Relaxed point defects in Ta12MoO33 (C2)

Each is one defect in a periodic cell, named by the atoms that it adds and removes. Nearby atoms may have rearranged, and its site needn't be the most stable one. Unless it was free, the lattice is the bulk crystal's, which may come from another functional.

Mo in place of one O atom (Mo4O98Ta36, charge +4, atomic moments summing to 1.8 μB), loosely relaxed in r2SCAN:
138
Lattice="0 11.4629 0 -11.1907 5.7315 -0.001 1.3847 5.7315 14.8555" pbc="T T T"
O -3.427 5.706 0.039
Mo -0.008 8.574 0.016
O -3.468 1.889 0.127
O -3.459 9.518 0.118
O -9.749 9.58 0.18
O -9.738 13.327 0.221
Ta -3.442 11.425 0.649
Ta -3.442 3.781 0.678
Ta -3.44 7.612 0.661
O -5.218 3.83 1.208
O -5.226 7.587 1.173
O -5.211 11.427 1.205
O -0.142 1.82 1.435
O -0.178 9.592 1.44
O -7.224 5.709 1.482
O -0.248 5.73 1.453
O -7.197 9.512 1.488
O -7.176 13.349 1.514
Ta -7.005 11.432 2.01
Ta -6.987 7.628 2.053
Ta -6.996 15.258 2.064
O -2.637 3.821 2.324
O -2.666 7.611 2.326
O -2.6 11.444 2.286
O -8.882 7.609 2.61
O -8.91 11.442 2.561
O -8.895 15.267 2.602
O 0.114 3.816 3.395
Ta -10.535 7.647 3.444
O 0.106 7.64 3.407
Ta -10.557 11.467 3.394
O 0.123 11.46 3.46
Ta -10.536 15.287 3.459
O -6.322 7.654 3.723
O -6.37 11.443 3.702
O -6.353 15.332 3.74
O -1.498 5.729 4.003
O -1.503 9.547 4.003
O -1.497 13.372 3.987
Ta -2.005 3.823 4.248
Ta -2.013 7.639 4.236
Ta -2.013 11.466 4.197
O -3.723 11.49 4.82
O -3.707 7.653 4.903
O -3.712 15.307 4.873
O -9.965 7.665 5.197
O -9.954 11.446 5.159
O -9.951 15.253 5.201
O -5.606 13.405 5.436
O -5.591 5.763 5.548
O -5.568 9.589 5.504
Ta -5.587 11.509 5.55
Ta -5.565 7.684 5.642
Ta -5.556 15.319 5.65
O -1.175 3.813 5.993
O -1.183 7.618 5.99
O -1.219 11.471 5.989
O -7.457 7.694 6.27
O -7.448 11.491 6.267
O -7.432 15.283 6.349
Ta -9.142 11.468 6.924
Ta -9.115 15.27 7.027
Ta -9.118 19.144 6.993
O -9.657 17.203 7.129
O -9.629 9.575 7.196
O -9.673 13.357 7.166
O -4.873 11.575 7.407
O -4.986 7.74 7.5
O -4.88 15.241 7.455
O -0.099 5.733 7.719
O -0.096 9.547 7.7
Ta -0.504 11.482 7.724
O -0.064 13.401 7.721
Ta -0.65 3.84 7.824
Ta -0.612 7.651 7.792
O -2.355 7.749 8.524
O -2.352 15.295 8.546
O -2.211 11.533 8.597
O -8.345 11.484 8.802
O -8.433 19.053 8.838
O -8.609 15.256 8.884
Ta -4.012 11.605 9.015
Ta -4.152 7.652 9.167
Ta -4.225 15.323 9.213
O -4.383 9.71 9.432
O -4.314 17.27 9.372
O -4.31 13.373 9.524
O 0.241 11.453 9.613
O 0.164 7.595 9.669
O 0.158 15.311 9.688
O -6.069 15.343 10.019
O -6.032 8.134 10.288
Ta -7.96 11.476 10.581
Ta -7.783 15.296 10.607
Ta -7.881 19.085 10.631
O -8.346 9.538 10.867
O -8.232 13.364 10.904
O -8.297 17.192 10.864
Mo -5.61 9.997 11.029
O -3.463 7.758 11.122
O -3.436 15.349 11.113
O -3.98 11.216 11.297
Ta 0.697 7.675 11.419
Ta 0.68 11.448 11.375
O -9.956 15.283 11.407
Ta 0.696 15.267 11.437
O -9.906 19.09 11.372
O -9.842 11.457 11.451
O -1.083 11.458 12.02
O -0.941 7.601 12.237
O -6.727 11.189 12.313
O -0.933 15.255 12.278
O -7.225 15.289 12.542
O -7.235 19.11 12.568
Ta -2.848 7.625 12.828
Ta -2.859 15.276 12.818
Ta -2.849 11.433 12.87
O -2.62 9.531 13.343
O -2.657 13.338 13.284
O -2.658 17.179 13.34
O -9.653 13.422 13.38
O -9.75 17.199 13.362
O -9.616 20.951 13.379
O -4.634 15.242 13.624
O -4.644 19.114 13.601
O -4.547 11.451 13.834
Ta -6.412 15.241 14.187
Ta -6.413 19.057 14.219
Ta -6.341 11.409 14.259
O -0.116 17.189 14.59
O -0.1 9.5 14.688
O -6.431 13.331 14.671
O -0.109 13.37 14.685
O -6.367 17.163 14.723
O -6.388 20.979 14.738
Mo 1.367 6.655 14.793
Mo 1.339 10.504 14.845
O -8.337 11.405 14.782

Mo in place of one O atom (Mo4O98Ta36, charge +6), loosely relaxed in r2SCAN:
138
Lattice="0 11.4629 0 -11.1907 5.7315 -0.001 1.3847 5.7315 14.8555" pbc="T T T"
O -9.726 13.353 0.017
O -3.448 1.91 0.078
O -3.433 5.736 0.105
O -3.475 9.556 0.107
O -9.754 9.552 0.214
Ta -3.459 11.455 0.648
Ta -3.431 3.814 0.677
Ta -3.445 7.64 0.667
O -5.21 3.826 1.221
O -5.222 7.637 1.209
O -5.23 11.485 1.196
O -0.185 1.825 1.388
O -0.212 5.794 1.435
O -0.119 9.575 1.395
O -7.173 5.747 1.481
O -7.192 9.565 1.544
O -7.181 13.381 1.472
Ta -6.964 7.682 2.104
Ta -6.977 11.457 2.092
Ta -6.976 15.288 2.087
O -2.619 3.824 2.319
O -2.634 7.652 2.316
O -2.628 11.467 2.287
O -8.891 7.608 2.552
O -8.894 11.513 2.572
O -8.871 15.296 2.608
O 0.122 3.832 3.349
Ta -10.564 7.658 3.338
O 0.117 7.658 3.42
Ta -10.55 11.491 3.397
O 0.119 11.469 3.415
Ta -10.527 15.301 3.46
O -6.336 7.636 3.776
O -6.338 11.505 3.762
O -6.331 15.293 3.767
O -1.487 5.743 3.997
O -1.49 9.561 3.997
O -1.495 13.382 3.972
Ta -2.003 3.833 4.235
Ta -2.016 7.651 4.226
Ta -2.016 11.474 4.202
O -3.711 7.643 4.897
O -3.705 11.476 4.878
O -3.708 15.312 4.869
O -9.976 7.67 5.111
O -9.947 11.441 5.166
O -9.941 15.265 5.196
O -5.579 9.568 5.475
O -5.581 5.758 5.624
O -5.541 13.373 5.597
Ta -5.535 7.671 5.702
Ta -5.54 11.463 5.679
Ta -5.544 15.296 5.654
O -1.157 3.819 5.979
O -1.208 7.63 6.002
O -1.189 11.478 5.979
O -7.452 7.698 6.279
O -7.443 11.478 6.297
O -7.424 15.26 6.352
Ta -9.172 7.672 6.839
Ta -9.142 11.474 6.923
Ta -9.108 15.258 7.017
O -9.666 17.188 7.093
O -9.618 9.567 7.199
O -9.675 13.356 7.164
O -4.904 11.315 7.542
O -4.866 15.275 7.474
O -4.952 7.826 7.572
O -0.119 5.731 7.731
O -0.075 9.539 7.718
Ta -0.498 11.462 7.719
O -0.059 13.383 7.683
Ta -0.623 3.824 7.795
Ta -0.644 7.658 7.793
O -2.241 11.371 8.548
O -2.354 7.847 8.601
O -2.312 15.172 8.564
O -8.517 18.932 8.75
O -8.318 11.55 8.839
O -8.586 15.276 8.897
Ta -4.158 7.514 9.241
Ta -3.97 11.524 9.152
Ta -4.167 15.232 9.188
O -4.073 17.191 9.334
O -4.322 13.286 9.404
O 0.202 7.574 9.646
O 0.205 11.501 9.648
O 0.212 15.263 9.664
O -5.157 9.901 9.824
O -6.024 15.319 10.01
O -6.032 7.576 10.196
Ta -7.926 18.917 10.43
O -8.108 9.475 10.604
Ta -8.088 11.511 10.636
Ta -7.737 15.264 10.592
O -8.26 13.382 10.952
O -8.284 17.128 10.952
O -3.565 7.965 11.139
O -3.54 11.337 11.144
O -3.513 15.26 11.134
Mo -6.209 9.547 11.233
Ta 0.666 7.706 11.396
O -9.872 11.395 11.379
Ta 0.693 11.439 11.403
Ta 0.611 15.199 11.442
O -9.995 15.278 11.398
O -9.831 19.095 11.386
O -0.992 7.601 12.161
O -0.962 11.504 12.197
O -1.003 15.205 12.222
O -6.794 11.147 12.288
O -7.221 15.269 12.549
O -6.961 19.685 12.472
Ta -2.842 7.679 12.829
Ta -2.81 11.473 12.84
Ta -2.937 15.29 12.847
O -9.702 13.382 13.34
O -2.679 13.368 13.337
O -2.674 17.208 13.289
O -9.616 21.024 13.295
O -2.611 9.561 13.355
O -9.656 17.189 13.366
O -4.62 19.114 13.647
O -4.586 11.436 13.679
O -4.665 15.286 13.673
Ta -6.458 15.286 14.212
Ta -6.307 11.471 14.339
Ta -6.354 19.117 14.306
O -0.103 13.422 14.631
O -0.118 17.151 14.581
O -0.095 9.55 14.673
O -8.319 11.426 14.741
O -6.403 13.367 14.69
O -6.413 17.215 14.671
Mo 1.351 6.632 14.764
Mo 1.379 14.348 14.792
O -6.36 21.033 14.795
Mo 1.357 10.526 14.854

Mo in place of one O atom (Mo4O98Ta36, charge +8), loosely relaxed in r2SCAN:
138
Lattice="0 11.4629 0 -11.1907 5.7315 -0.001 1.3847 5.7315 14.8555" pbc="T T T"
O -1.513 3.832 0.006
Mo -0.036 4.785 0.017
O -3.464 1.901 0.089
O -3.542 5.708 0.068
O -3.479 9.528 0.163
O -7.784 15.335 0.155
O -9.763 9.566 0.255
Ta -3.489 3.795 0.744
Ta -3.456 7.634 0.691
Ta -3.452 11.418 0.69
O 0.111 1.571 1.245
O -5.271 3.837 1.242
O -0.102 5.981 1.329
O -5.224 7.613 1.254
O 0.065 9.388 1.321
O -5.209 11.513 1.266
O -7.183 9.618 1.563
O -7.179 13.396 1.564
O -7.149 5.792 1.661
Ta -6.975 11.456 2.144
Ta -6.969 7.787 2.151
Ta -6.986 15.298 2.24
O -2.604 7.611 2.295
O -2.583 11.456 2.286
O -2.734 3.822 2.392
O -8.856 7.643 2.639
O -8.882 11.538 2.603
O -8.855 15.32 2.728
O 0.084 3.818 3.197
Ta -10.584 7.646 3.325
Ta -10.588 11.481 3.335
O 0.104 11.451 3.396
O 0.105 7.647 3.45
Ta -10.552 15.29 3.521
O -6.314 7.853 3.812
O -6.337 11.386 3.816
O -1.503 13.376 3.935
O -6.28 15.202 3.861
O -1.503 5.721 3.967
O -1.512 9.549 3.979
Ta -2.031 7.631 4.222
Ta -2.031 11.466 4.22
Ta -2.025 3.818 4.279
O -3.736 7.622 4.856
O -3.733 11.457 4.858
O -3.69 15.285 4.989
O -10.04 7.677 5.094
O -10.015 11.394 5.105
O -9.993 15.286 5.246
O -5.625 5.715 5.5
Ta -5.57 7.61 5.644
O -5.551 13.359 5.62
Ta -5.566 11.442 5.681
O -5.484 9.539 5.787
Ta -5.529 15.261 5.776
O -1.124 3.809 5.964
O -1.234 7.627 5.984
O -1.203 11.48 5.97
O -7.484 7.652 6.261
O -7.479 11.453 6.271
O -7.442 15.256 6.386
Ta -9.204 11.441 6.828
Ta -9.206 19.13 6.813
O -9.663 9.553 7.14
O -9.695 13.348 7.133
Ta -9.114 15.262 7.066
O -9.678 17.203 7.125
O -4.956 7.437 7.51
O -4.957 11.561 7.564
O -4.923 15.309 7.588
O -0.12 5.717 7.697
Ta -0.604 7.631 7.742
O -0.11 9.542 7.717
Ta -0.525 11.463 7.716
O -0.101 13.386 7.688
Ta -0.676 3.818 7.808
O -2.322 7.662 8.594
O -2.258 11.436 8.56
O -2.372 15.263 8.556
O -8.492 11.45 8.773
O -8.574 19.1 8.757
O -8.619 15.284 8.932
Ta -4.121 7.514 9.101
Ta -4.006 11.528 9.108
O -4.488 9.533 9.339
Ta -4.202 15.258 9.312
O 0.198 7.609 9.605
O 0.193 11.512 9.633
O -4.205 13.297 9.629
O -4.226 17.209 9.635
O 0.14 15.286 9.664
O -6.08 15.252 10.083
O -6.147 8.007 10.24
Ta -8.052 19.122 10.438
Ta -8.128 11.463 10.5
Ta -7.789 15.302 10.649
O -6.243 10.999 10.66
O -8.262 17.255 10.911
O -8.447 9.541 10.956
O -8.304 13.345 10.953
Mo -5.191 9.504 11.201
O -3.507 15.271 11.209
Ta 0.638 7.721 11.343
O -3.799 8.134 11.348
O -3.756 10.874 11.256
O -9.964 11.483 11.427
Ta 0.624 11.457 11.384
O -9.997 15.312 11.367
Ta 0.596 15.27 11.418
O -9.928 19.096 11.439
O -1.091 7.644 12.049
O -1.134 11.479 12.077
O -1.02 15.17 12.265
O -6.114 8.939 12.583
O -7.261 15.312 12.603
Ta -2.846 11.434 12.949
Ta -2.908 15.261 12.891
Ta -2.79 7.609 12.971
O -9.772 17.095 13.336
O -2.601 17.173 13.336
O -2.684 9.535 13.438
O -2.766 13.319 13.359
O -9.881 13.507 13.372
O -9.82 21.109 13.415
O -4.823 11.442 13.479
O -4.661 15.324 13.724
O -4.57 18.899 13.759
O -8.112 11.486 14.065
Ta -6.447 15.35 14.248
O -8.216 19.093 14.277
Ta -6.255 19.182 14.476
Ta -6.268 11.521 14.616
Mo -9.771 12.249 14.565
O -0.161 13.365 14.566
O -0.134 17.182 14.573
Mo -9.803 19.934 14.701
O -6.417 17.248 14.781
O -6.37 13.434 14.85

Mo in place of one O atom (Mo4O98Ta36, charge -2), loosely relaxed in r2SCAN:
138
Lattice="0 11.4629 0 -11.1907 5.7315 -0.001 1.3847 5.7315 14.8555" pbc="T T T"
Mo -11.173 10.291 0.03
O -3.579 1.919 0.144
O -3.396 5.703 0.127
Mo -11.124 7.664 0.067
O -3.295 9.55 0.109
O -9.653 9.192 0.24
O -9.758 13.266 0.217
O -9.814 6.054 0.3
Ta -3.242 11.477 0.574
Ta -3.423 3.798 0.669
Ta -3.41 7.621 0.655
O -5.23 3.857 1.153
O -5.164 7.625 1.222
O -5.054 11.445 1.259
O -0.267 9.537 1.426
O -0.222 5.497 1.496
O -7.095 9.554 1.469
O -7.128 13.35 1.454
O -7.231 5.719 1.552
Mo -0.361 11.562 1.788
O -0.685 2.133 1.864
Ta -7.012 7.641 2.033
Ta -6.867 11.454 1.99
Ta -6.971 15.273 2.02
O -2.581 7.67 2.294
O -2.432 11.394 2.31
O -2.693 3.857 2.35
O -8.872 7.783 2.609
O -8.844 11.425 2.564
O -8.861 15.145 2.578
O 0.103 7.61 3.33
Ta -10.563 7.628 3.43
Ta -10.486 11.455 3.406
Ta -10.496 15.263 3.432
O 0.125 3.856 3.573
O -6.336 7.633 3.705
O -6.358 11.476 3.71
O -6.325 15.266 3.698
O -1.51 5.752 4.006
O -1.427 9.552 4.036
Ta -1.977 7.644 4.243
Ta -1.997 3.836 4.267
Ta -1.952 11.468 4.341
O -1.55 13.388 4.257
O -3.763 11.445 4.744
O -3.712 7.652 4.843
O -3.731 15.32 4.868
O -10.012 7.404 5.213
O -9.925 11.527 5.169
O -9.964 15.476 5.179
O -5.637 5.734 5.467
O -5.634 9.55 5.465
O -5.61 13.375 5.483
Ta -5.575 7.643 5.629
Ta -5.548 11.462 5.628
Ta -5.577 15.286 5.642
O -1.246 3.919 6.03
O -1.16 7.647 5.969
O -1.208 11.375 6.058
O -7.468 7.646 6.307
O -7.44 11.46 6.322
O -7.468 15.284 6.285
Ta -9.145 11.463 6.989
Ta -9.155 15.295 7.008
Ta -9.176 19.092 6.971
O -9.689 9.542 7.075
O -9.659 13.388 7.111
O -9.677 17.19 7.247
O -4.914 7.637 7.42
O -4.867 11.451 7.415
O -4.913 15.293 7.434
O -0.098 5.729 7.711
O -0.102 9.549 7.744
O -0.153 13.377 7.681
Ta -0.649 3.828 7.827
Ta -0.638 7.638 7.833
Ta -0.617 11.461 7.912
O -2.35 7.64 8.502
O -2.335 11.453 8.571
O -2.333 15.286 8.557
O -8.599 11.422 8.841
O -8.528 15.292 8.825
O -8.629 19.124 8.858
Ta -4.226 7.637 9.193
Ta -4.218 11.457 9.208
Ta -4.224 15.282 9.205
O -4.185 9.544 9.387
O -4.192 13.371 9.375
O -4.167 17.192 9.384
O 0.175 7.604 9.609
O 0.134 11.528 9.715
O 0.18 15.236 9.665
O -6.085 7.621 9.993
O -6.081 11.449 10.01
O -6.057 15.299 10.034
Ta -7.813 11.463 10.583
Ta -7.805 15.286 10.585
Ta -7.819 19.078 10.569
O -8.289 13.37 10.762
O -8.305 9.539 10.859
O -8.29 17.186 10.85
O -3.484 7.633 11.141
O -3.418 15.272 11.135
O -3.512 11.47 11.161
O -9.971 15.291 11.256
Ta 0.71 7.643 11.403
O -9.941 11.447 11.364
Ta 0.761 15.281 11.401
Ta 0.666 11.449 11.498
O -9.921 19.08 11.497
O -0.957 7.639 12.21
O -0.982 11.436 12.282
O -0.885 15.265 12.262
O -7.184 15.247 12.539
O -7.225 19.099 12.538
O -7.291 11.488 12.553
Ta -2.847 7.644 12.825
Ta -2.783 15.269 12.815
Ta -3.018 11.449 12.893
O -9.542 13.473 13.119
O -2.68 9.538 13.341
O -2.662 13.367 13.371
O -9.597 16.923 13.366
O -2.572 17.187 13.358
O -9.579 21.017 13.403
O -4.563 15.331 13.638
O -4.658 19.062 13.62
O -4.737 11.42 13.675
Ta -6.343 15.246 14.174
Ta -6.429 19.077 14.187
Ta -6.673 11.466 14.28
O -0.119 9.242 14.634
O -0.064 13.27 14.599
O -6.245 13.364 14.705
O -6.432 17.154 14.708
O -6.515 21.004 14.726
Mo 1.379 14.265 14.802
O -0.003 17.63 14.782

Mo in place of one O atom (Mo4O98Ta36, charge +3, atomic moments summing to 0.9 μB), loosely relaxed in r2SCAN:
138
Lattice="0 11.4629 0 -11.1907 5.7315 -0.001 1.3847 5.7315 14.8555" pbc="T T T"
Mo -11.188 14.304 0.015
O -3.454 1.885 0.138
O -3.408 5.704 0.065
O -3.449 9.519 0.127
O -9.736 9.575 0.187
O -9.722 13.333 0.214
Ta -3.44 3.779 0.679
Ta -3.438 7.612 0.662
Ta -3.434 11.425 0.659
O -5.214 3.825 1.215
O -5.222 7.591 1.18
O -5.208 11.427 1.207
O -0.132 1.813 1.433
O -0.245 5.731 1.447
O -0.174 9.595 1.439
O -7.223 5.71 1.484
O -7.197 9.512 1.487
O -7.177 13.352 1.511
Ta -7.009 11.434 2
Ta -6.991 7.625 2.05
Ta -7 15.262 2.059
O -2.633 3.814 2.326
O -2.663 7.618 2.327
O -2.603 11.443 2.3
O -8.886 7.61 2.616
O -8.913 11.443 2.565
O -8.9 15.268 2.603
O 0.104 3.815 3.39
Ta -10.544 7.646 3.444
O 0.096 7.641 3.4
Ta -10.568 11.467 3.388
O 0.111 11.459 3.465
Ta -10.545 15.288 3.456
O -6.331 7.656 3.721
O -6.375 11.443 3.692
O -6.362 15.332 3.736
O -1.513 5.728 4.001
O -1.512 9.547 4.009
O -1.506 13.37 3.995
Ta -2.025 7.639 4.241
Ta -2.021 11.466 4.222
Ta -2.017 3.822 4.252
O -3.741 11.489 4.828
O -3.722 7.657 4.9
O -3.727 15.302 4.869
O -9.981 7.663 5.196
O -9.987 11.445 5.153
O -9.966 15.252 5.197
O -5.628 13.407 5.434
O -5.598 5.761 5.53
O -5.591 9.586 5.507
Ta -5.611 11.509 5.547
Ta -5.585 7.681 5.651
Ta -5.575 15.32 5.658
O -1.189 3.814 5.995
O -1.188 7.617 5.988
O -1.25 11.467 6.007
O -7.483 11.486 6.228
O -7.477 7.668 6.276
O -7.451 15.302 6.348
Ta -9.165 11.461 6.921
Ta -9.139 15.284 7.032
Ta -9.145 19.121 7.002
O -9.692 17.2 7.134
O -9.654 9.562 7.182
O -9.684 13.36 7.157
O -4.962 11.584 7.417
O -4.982 7.723 7.49
O -4.882 15.256 7.451
O -0.101 5.728 7.714
O -0.122 9.548 7.71
O -0.102 13.389 7.73
Ta -0.656 3.833 7.826
Ta -0.614 7.645 7.793
Ta -0.593 11.475 7.781
O -2.351 7.69 8.52
O -2.357 15.319 8.548
O -2.272 11.499 8.638
O -8.362 11.465 8.768
O -8.459 19.061 8.839
O -8.616 15.264 8.878
Ta -4.138 11.614 9.048
Ta -4.152 7.665 9.171
Ta -4.229 15.345 9.218
O -4.265 9.664 9.419
O -4.356 17.274 9.4
O -4.318 13.406 9.533
O 0.24 11.459 9.622
O 0.174 7.593 9.662
O 0.161 15.311 9.685
O -6.076 15.334 10.014
O -6.039 8.176 10.229
Ta -7.893 11.457 10.535
Ta -7.788 15.284 10.606
Ta -7.854 19.099 10.624
O -8.34 9.537 10.885
Mo -5.609 10.098 10.925
O -8.235 13.369 10.893
O -8.29 17.197 10.854
O -3.451 7.714 11.128
O -3.421 15.36 11.115
O -3.904 11.211 11.33
Ta 0.731 7.658 11.406
Ta 0.715 11.455 11.377
O -9.941 15.282 11.406
Ta 0.718 15.284 11.43
O -9.892 19.098 11.379
O -9.826 11.456 11.455
O -1.035 11.464 12.056
O -0.915 7.589 12.234
O -6.681 11.245 12.297
O -0.914 15.268 12.279
O -7.215 15.3 12.542
O -7.208 19.071 12.555
Ta -2.816 7.621 12.824
Ta -2.835 15.277 12.817
Ta -2.814 11.431 12.868
O -2.634 13.347 13.297
O -2.598 9.523 13.353
O -9.645 13.427 13.386
O -9.72 17.194 13.368
O -2.64 17.177 13.351
O -9.609 20.951 13.383
O -4.619 15.245 13.623
O -4.617 19.106 13.612
O -4.514 11.455 13.859
Ta -6.313 11.411 14.229
Ta -6.396 15.241 14.182
Ta -6.389 19.059 14.205
O -0.106 17.186 14.597
O -0.09 9.497 14.69
O -6.418 13.332 14.667
O -0.099 13.369 14.689
O -6.358 17.164 14.724
O -6.375 20.981 14.721
Mo 1.351 10.496 14.845
O -8.32 11.406 14.773
Mo -9.81 12.381 14.788

Mo in place of one O atom (Mo4O98Ta36, charge +5, atomic moments summing to 0.9 μB), loosely relaxed in r2SCAN:
138
Lattice="0 11.4629 0 -11.1907 5.7315 -0.001 1.3847 5.7315 14.8555" pbc="T T T"
Mo -0.019 4.783 0
O -9.723 13.356 0.048
O -3.437 1.91 0.097
O -3.419 5.736 0.122
O -3.458 9.556 0.115
O -9.743 9.548 0.215
Ta -3.449 11.453 0.65
Ta -3.429 3.814 0.676
Ta -3.436 7.641 0.67
O -5.207 3.83 1.218
O -5.217 7.639 1.209
O -5.223 11.477 1.188
O -0.178 1.833 1.406
O -0.212 5.782 1.439
O -0.134 9.576 1.415
O -7.184 5.742 1.468
O -7.194 9.565 1.52
O -7.186 13.383 1.468
Ta -6.973 7.674 2.077
Ta -6.981 11.472 2.063
Ta -6.982 15.281 2.067
O -2.618 3.821 2.32
O -2.627 7.659 2.321
O -2.623 11.465 2.295
O -8.894 7.619 2.561
O -8.897 11.498 2.571
O -8.877 15.298 2.606
O 0.119 3.832 3.365
Ta -10.557 7.66 3.366
O 0.117 7.658 3.422
Ta -10.553 11.489 3.392
O 0.119 11.471 3.427
Ta -10.528 15.303 3.46
O -6.34 11.512 3.735
O -6.353 7.631 3.755
O -6.34 15.296 3.75
O -1.493 5.743 3.997
O -1.491 9.562 4.005
O -1.497 13.382 3.984
Ta -2.007 3.834 4.24
Ta -2.014 7.651 4.233
Ta -2.016 11.474 4.207
O -3.718 7.647 4.885
O -3.712 11.473 4.869
O -3.715 15.313 4.863
O -9.97 7.666 5.135
O -9.959 11.446 5.163
O -9.944 15.272 5.199
O -5.606 9.571 5.45
O -5.594 5.759 5.597
O -5.56 13.377 5.558
Ta -5.556 15.3 5.644
Ta -5.548 7.675 5.678
Ta -5.554 11.47 5.659
O -1.172 3.824 5.987
O -1.21 7.63 6.005
O -1.197 11.475 5.987
O -7.454 7.685 6.309
O -7.454 11.479 6.277
O -7.432 15.26 6.347
Ta -9.149 11.471 6.92
Ta -9.169 19.133 6.885
Ta -9.114 15.254 7.024
O -9.669 17.191 7.115
O -9.641 9.57 7.184
O -9.675 13.354 7.167
O -4.935 7.826 7.524
O -4.902 11.345 7.509
O -4.871 15.266 7.458
O -0.132 5.735 7.736
O -0.078 9.536 7.714
Ta -0.506 11.458 7.73
O -0.083 13.381 7.692
Ta -0.635 3.825 7.808
Ta -0.66 7.657 7.807
O -2.367 7.849 8.593
O -2.247 11.345 8.553
O -2.326 15.188 8.566
O -8.326 11.51 8.815
O -8.579 19.006 8.803
O -8.587 15.279 8.893
Ta -3.984 11.509 9.138
Ta -4.194 7.548 9.226
Ta -4.191 15.236 9.186
O -4.14 17.208 9.301
O -4.353 13.289 9.388
O 0.19 7.583 9.654
O 0.19 11.481 9.654
O 0.208 15.266 9.668
O -4.915 9.812 9.8
O -6.032 15.321 10.016
O -6.073 7.629 10.132
Ta -7.944 18.948 10.489
Ta -8.069 11.486 10.612
Ta -7.747 15.259 10.599
O -8.199 9.476 10.754
O -8.249 13.374 10.932
O -8.289 17.133 10.944
O -3.531 7.837 11.141
O -3.492 15.271 11.123
Mo -6.159 9.603 11.184
O -3.537 11.456 11.164
Ta 0.684 7.688 11.403
O -9.869 11.406 11.393
Ta 0.694 11.423 11.406
Ta 0.643 15.204 11.44
O -9.964 15.266 11.4
O -9.879 19.072 11.413
O -0.962 7.613 12.196
O -0.95 11.462 12.22
O -0.976 15.227 12.229
O -6.764 11.189 12.277
O -6.981 19.584 12.432
O -7.217 15.271 12.548
Ta -2.831 7.667 12.834
Ta -2.804 11.484 12.844
Ta -2.909 15.292 12.835
O -2.619 9.56 13.349
O -2.648 13.378 13.348
O -2.653 17.201 13.308
O -9.621 21.021 13.325
O -9.675 13.39 13.351
O -9.642 17.178 13.371
O -4.562 11.454 13.718
O -4.648 15.283 13.657
O -4.603 19.113 13.664
Ta -6.437 15.29 14.205
Ta -6.367 19.124 14.23
Ta -6.307 11.465 14.295
O -0.096 13.406 14.642
O -0.107 17.165 14.591
O -0.088 9.542 14.672
O -6.399 13.364 14.68
O -6.411 17.22 14.652
Mo 1.363 6.644 14.778
O -8.317 11.427 14.766
Mo 1.381 14.343 14.813
O -6.361 21.028 14.766
